Relaxed surfaces of BaGa4O7 (C2/c)

Miller indices refer to the conventional cell with roughly a = 13.7 Å, b = 9.4 Å, c = 5.8 Å, beta = 104.5°. A slab's termination, or an adsorbate's site, needn't be the most stable one. Unless it was free, the lattice is the bulk crystal's, which may come from another functional.

A (31-1) slab (6 Ba, 24 Ga and 42 O atoms), relaxed in r2SCAN:
72
Lattice="9.0757 0 0 -2.2869 10.8075 0 0 0 26.7344" pbc="T T F"
O 5.717 4.201 7.954
O 2.565 3.664 8.386
Ga 4.267 3.671 8.885
O 8.282 1.683 9.021
O 0.28 7.844 9.096
Ba 1.946 1.317 9.2
Ga 6.384 5.277 9.21
O -2.019 9.921 9.321
O 6.298 7.153 9.371
Ga 7.837 0.028 9.524
Ba 1.401 5.407 9.636
O 3.105 7.596 9.635
Ga -1.365 8.288 9.777
Ga 1.752 8.71 9.764
O 4.331 2.109 9.871
O 7.959 4.753 9.894
O 3.958 10.476 10.201
Ga 8.131 2.985 10.29
O 4.7 5.219 10.284
Ga 4.686 7.114 10.389
O 1.018 10.064 10.639
Ga 5.412 1.166 10.937
O 0.778 2.946 10.99
O 6.796 2.419 11.456
O -1.121 8.279 11.665
O 5.064 7.634 12.09
Ga 0.32 9.351 12.21
O 1.712 5.408 12.446
O 4.804 0.645 12.577
Ga 1.209 3.63 12.62
Ga 6.722 7.669 12.941
Ba 4.547 4.833 13.027
O 1.993 0.017 13.133
O 1.504 8.338 13.119
Ga 7.303 2.243 13.244
O 2.709 2.93 13.35
O 7.973 0.585 13.385
Ga 3.379 1.272 13.491
O -0.387 3.498 13.602
O 6.891 5.984 13.615
Ba 3.847 9.49 13.707
Ga 1.673 6.654 13.794
Ga -1.89 10.693 14.115
O 5.877 2.871 14.157
O 6.682 8.915 14.288
Ga -1.001 4.972 14.524
O 3.331 6.688 14.644
O 0.439 6.044 15.069
O 3.886 1.096 15.279
O 0.828 0.569 15.745
Ga 5.27 2.349 15.797
O 7.377 4.258 16.095
Ga 3.708 7.209 16.345
Ga 2.551 0.53 16.445
O 4.437 3.846 16.533
O 3.694 9.104 16.451
O 0.435 9.57 16.84
O 6.351 1.406 16.863
Ga 6.643 5.613 16.971
Ga 0.683 6.034 16.958
O 5.289 6.726 17.099
Ba 6.993 8.915 17.099
Ga 2.845 3.487 17.21
O 1.338 4.402 17.414
O 2.096 7.169 17.364
Ba -0.34 2.198 17.534
Ga 2.011 9.045 17.525
O -0.961 6.479 17.638
O 2.4 1.832 17.714
Ga 4.128 10.651 17.849
O 5.83 10.659 18.349
O 2.677 10.122 18.78

A (001) slab (6 Ba, 24 Ga and 42 O atoms), relaxed in r2SCAN with the first 30 atoms held:
72
Lattice="8.2951 0 0 -2.9575 7.7499 0 0 0 32.0853" pbc="T T F"
O 1.454 7.666 12.295
O 6.754 1.746 12.639
O -0.033 5.317 12.986
O -2.28 7.702 13.499
O 2.186 3.524 13.846
O 4.528 5.353 14.191
Ga 0.579 4.319 14.394
Ga 6.439 2.007 14.481
Ba 3.123 0.036 14.643
O 4.649 2.253 14.643
Ga 3.782 3.837 14.804
Ga 5.073 6.937 14.892
O -0.706 3.245 15.094
O 6.715 0.404 15.439
O 0.959 5.472 15.786
O -2.071 6.721 16.299
O 3.425 4.038 16.646
O 2.551 1.197 16.991
Ga 2.109 5.256 17.193
Ga 6.358 0.605 17.281
O 5.491 2.19 17.442
Ba -1.277 4.406 17.442
Ga 3.701 2.435 17.604
Ga 1.266 0.124 17.692
O 2.654 6.839 17.894
O -0.341 0.919 18.239
O 1.168 4.49 18.586
O -1.08 6.875 19.099
O 3.387 2.697 19.446
O 5.729 4.526 19.791
O 7.077 1.518 8.185
O 1.234 3.921 8.539
O 3.845 3.05 8.631
O 3.507 6.171 8.557
Ga 5.618 2.537 8.834
Ba 1.62 1.316 8.91
Ga 2.911 4.582 9.077
Ga 6.722 0.036 9.27
Ga -0.203 4.624 9.282
O 6.446 4.027 9.519
O 5.274 1.038 9.952
O -0.173 6.196 10.163
O 5.092 7.673 10.59
O 2.362 4.896 11.007
O 1.323 2.11 11.365
Ga 0.993 6.078 11.597
Ga 5.12 1.451 11.727
O 4.289 3.053 11.84
Ba 5.754 5.317 11.777
Ga 2.508 3.322 12.01
Ga 0.072 0.971 12.08
Ga 1.773 3.472 20.005
Ga 7.632 1.12 20.075
O 5.851 1.39 20.246
Ba 1.429 6.875 20.308
Ga 5.021 2.992 20.358
Ga -2.105 6.114 20.488
O 0.522 2.333 20.72
O 4.821 7.296 21.079
O 2.091 4.519 21.496
O -0.94 5.997 21.922
O 4.866 3.405 22.134
O 3.694 0.416 22.566
Ga 3.418 4.406 22.815
Ga -0.91 7.568 22.803
Ga 4.271 7.61 23.009
Ba 0.225 3.126 23.175
Ga 4.523 1.905 23.251
O 0.611 0.521 23.546
O 6.295 1.392 23.454
O 3.675 6.022 23.529
O 3.064 2.925 23.9

A (31-1) slab (10 Ba, 40 Ga and 70 O atoms), relaxed in r2SCAN with the first 48 atoms held:
120
Lattice="9.0757 0 0 -2.2869 10.8075 0 0 0 35.1974" pbc="T T F"
O 7.988 0.629 14.034
Ga 3.327 1.213 14.005
O 6.928 5.91 14.096
Ba 3.912 9.443 14.144
O -0.363 3.521 14.33
Ga 1.604 6.734 14.44
Ga -1.84 10.659 14.613
O 6.779 8.873 14.722
O 5.878 2.831 14.763
Ga -1.048 5.038 15.219
O 3.269 6.748 15.24
O 0.349 6.201 15.726
O 3.848 0.96 15.801
O 0.928 0.414 16.288
Ga 5.245 2.123 16.308
O 7.395 4.33 16.764
O 4.207 9.096 16.806
Ga 3.75 7.31 16.914
Ga 2.593 0.427 17.087
O 4.56 3.641 17.197
O 6.345 1.251 17.431
Ba 7.074 8.525 17.384
Ga 0.87 5.948 17.522
O 5.285 6.532 17.494
O 1.504 4.275 17.704
Ga 5.919 4.86 17.675
Ba -0.286 2.282 17.814
O 0.444 9.557 17.766
O 2.229 7.167 18
Ga 4.196 10.38 18.11
Ga 3.039 3.498 18.283
O 2.582 1.712 18.392
O -0.606 6.477 18.433
Ga 1.544 8.684 18.889
O 5.861 10.394 18.91
O 2.941 9.847 19.396
O 6.44 4.606 19.471
O 3.52 4.06 19.958
Ga 7.837 5.77 19.978
O 0.911 7.976 20.434
O 0.01 1.935 20.476
Ga 8.629 0.148 20.584
Ga 5.184 4.073 20.757
O 7.151 7.287 20.867
Ba 2.877 1.364 21.054
O -0.139 4.897 21.101
Ga 3.462 9.594 21.192
O -1.199 10.178 21.164
O 5.796 4.541 8.634
O 3.81 10.033 8.774
O -0.733 7.055 9.128
Ga 7.021 5.731 9.285
O 8.242 1.626 9.629
Ga 5.253 10.73 9.662
O 6.943 9.951 9.823
Ga 4.921 3.901 10.033
O 5.947 7.109 10.025
Ba 1.867 1.061 10.146
Ga -1.668 8.261 10.174
Ga 2.855 9.489 10.236
O 4.46 2.207 10.428
O 7.941 4.694 10.476
Ba 1.172 5.906 10.611
O 2.96 7.722 10.648
Ga 8.163 2.952 10.85
O 1.111 9.852 10.876
O 4.08 5.086 11.114
Ga 4.509 6.92 11.102
O 4.145 10.546 11.268
Ga 5.53 1.307 11.636
O 0.805 2.997 11.592
O -1.047 8.163 12.014
O 6.813 2.589 12.114
Ga 0.421 9.286 12.509
O 5.081 7.475 12.751
O 4.729 0.624 13.098
O 1.598 5.432 13.157
Ga 1.185 3.638 13.269
Ga 6.812 7.595 13.386
O -0.327 10.799 13.436
O 1.431 8.391 13.706
Ba 4.488 4.88 13.829
Ga 7.367 2.303 13.885
O 2.695 2.891 13.928
O 4.093 7.917 21.269
Ga -0.578 8.504 21.312
Ba 2.301 5.928 21.369
O 5.358 2.416 21.491
O 7.116 0.008 21.762
Ga -0.023 3.212 21.811
Ga 5.604 7.17 21.928
O 5.191 5.376 22.04
O 2.06 10.183 22.099
O 1.707 3.332 22.447
Ga 6.368 1.522 22.689
O -0.024 8.218 23.083
O 7.836 2.644 23.183
O 5.984 7.811 23.606
Ga 1.259 9.501 23.561
O 2.644 0.262 23.929
Ga 2.28 3.887 24.096
O 2.709 5.722 24.084
O 5.678 0.955 24.321
Ga -1.374 7.855 24.348
O 3.829 3.085 24.549
Ba 5.617 4.902 24.586
O -1.152 6.114 24.721
O 2.329 8.6 24.77
Ga 3.933 1.318 24.961
Ga 8.457 2.547 25.023
Ba 4.922 9.746 25.051
O 0.842 3.698 25.172
Ga 1.867 6.906 25.164
O -0.154 0.856 25.375
Ga 1.535 0.077 25.535
O -1.453 9.181 25.568
Ga -0.232 5.077 25.912
O 7.522 3.752 26.069
O 2.979 0.774 26.424
O 0.993 6.267 26.563

A (31-1) slab (10 Ba, 40 Ga and 70 O atoms), relaxed in r2SCAN with the first 48 atoms held:
120
Lattice="9.0757 0 0 -2.2869 10.8075 0 0 0 34.0743" pbc="T T F"
Ga 3.327 1.213 13.444
O 7.988 0.629 13.472
O 6.928 5.91 13.535
Ba 3.912 9.443 13.582
O -0.363 3.521 13.769
Ga 1.604 6.734 13.879
Ga -1.84 10.659 14.051
O 5.878 2.831 14.202
O 6.779 8.873 14.16
Ga -1.048 5.038 14.658
O 3.269 6.748 14.678
O 3.848 0.96 15.24
O 0.349 6.201 15.164
O 0.928 0.414 15.726
Ga 5.245 2.123 15.747
O 7.395 4.33 16.203
O 4.207 9.096 16.244
Ga 3.75 7.31 16.353
Ga 2.593 0.427 16.526
O 4.56 3.641 16.636
Ba 7.074 8.525 16.822
O 6.345 1.251 16.87
O 5.285 6.532 16.932
Ga 0.87 5.948 16.961
O 1.504 4.275 17.142
Ga 5.919 4.86 17.114
O 0.444 9.557 17.205
Ba -0.286 2.282 17.252
O 2.229 7.167 17.439
Ga 4.196 10.38 17.548
Ga 3.039 3.498 17.721
O 2.582 1.712 17.83
O -0.606 6.477 17.872
Ga 1.544 8.684 18.328
O 5.861 10.394 18.348
O 2.941 9.847 18.834
O 6.44 4.606 18.91
O 3.52 4.06 19.396
Ga 7.837 5.77 19.417
O 0.01 1.935 19.914
O 0.911 7.976 19.873
Ga 8.629 0.148 20.023
Ga 5.184 4.073 20.196
O 7.151 7.287 20.306
Ba 2.877 1.364 20.492
O -0.139 4.897 20.54
Ga 3.462 9.594 20.631
O -1.199 10.178 20.602
O 5.694 4.177 7.911
O 2.556 3.629 8.464
Ga 4.278 3.64 8.89
O 0.284 7.785 8.989
O 8.32 1.676 9.091
Ga 6.392 5.241 9.156
Ba 1.967 1.312 9.333
O 6.295 7.12 9.291
O -1.982 9.895 9.283
Ga 7.892 0.01 9.561
O 3.119 7.567 9.593
Ba 1.409 5.375 9.711
Ga -1.354 8.238 9.683
Ga 1.74 8.651 9.659
O 4.411 2.06 9.841
O 7.964 4.739 9.856
Ga 8.139 2.994 10.338
O 4.72 5.179 10.27
Ga 4.702 7.07 10.335
O 4.059 10.459 10.329
O 1.058 10.005 10.569
Ga 5.47 1.17 10.971
O 0.757 2.985 11.093
O 6.81 2.456 11.518
O -1.069 8.194 11.563
O 5.105 7.576 12.033
Ga 0.323 9.319 12.13
O 4.784 0.622 12.566
O 1.679 5.444 12.556
Ga 1.193 3.665 12.732
Ga 6.78 7.588 12.846
O 1.944 0.031 12.954
Ba 4.515 4.85 13.08
O 1.455 8.404 13.177
Ga 7.348 2.295 13.298
O 2.725 2.902 13.34
O 4.064 7.905 20.734
Ga -0.559 8.513 20.776
O 5.334 2.404 20.898
Ba 2.274 5.957 20.994
O 4.845 10.776 21.121
Ga 0.009 3.219 21.228
Ga 5.596 7.143 21.342
O 5.11 5.363 21.518
O 2.005 10.185 21.508
Ga 6.466 1.488 21.945
O 1.684 3.231 22.042
O 7.858 2.613 22.511
O -0.021 8.351 22.556
O 6.031 7.822 22.981
Ga 1.319 9.638 23.104
O 5.731 0.803 23.506
O 2.729 0.348 23.745
Ga 2.087 3.738 23.739
Ga -1.35 7.813 23.736
O 2.069 5.629 23.804
O -1.175 6.068 24.218
O 2.378 8.747 24.233
Ga 5.049 2.156 24.415
Ga 8.142 2.569 24.392
Ba 5.38 5.432 24.363
O 3.67 3.241 24.481
Ga -1.103 10.797 24.513
Ba 4.822 9.495 24.741
O 8.77 0.913 24.791
O 0.493 3.687 24.783
Ga 0.397 5.566 24.918
O -1.531 9.131 24.984
O 6.505 3.023 25.085
Ga 2.511 7.167 25.184
O 4.232 7.178 25.611
O 1.095 6.631 26.163
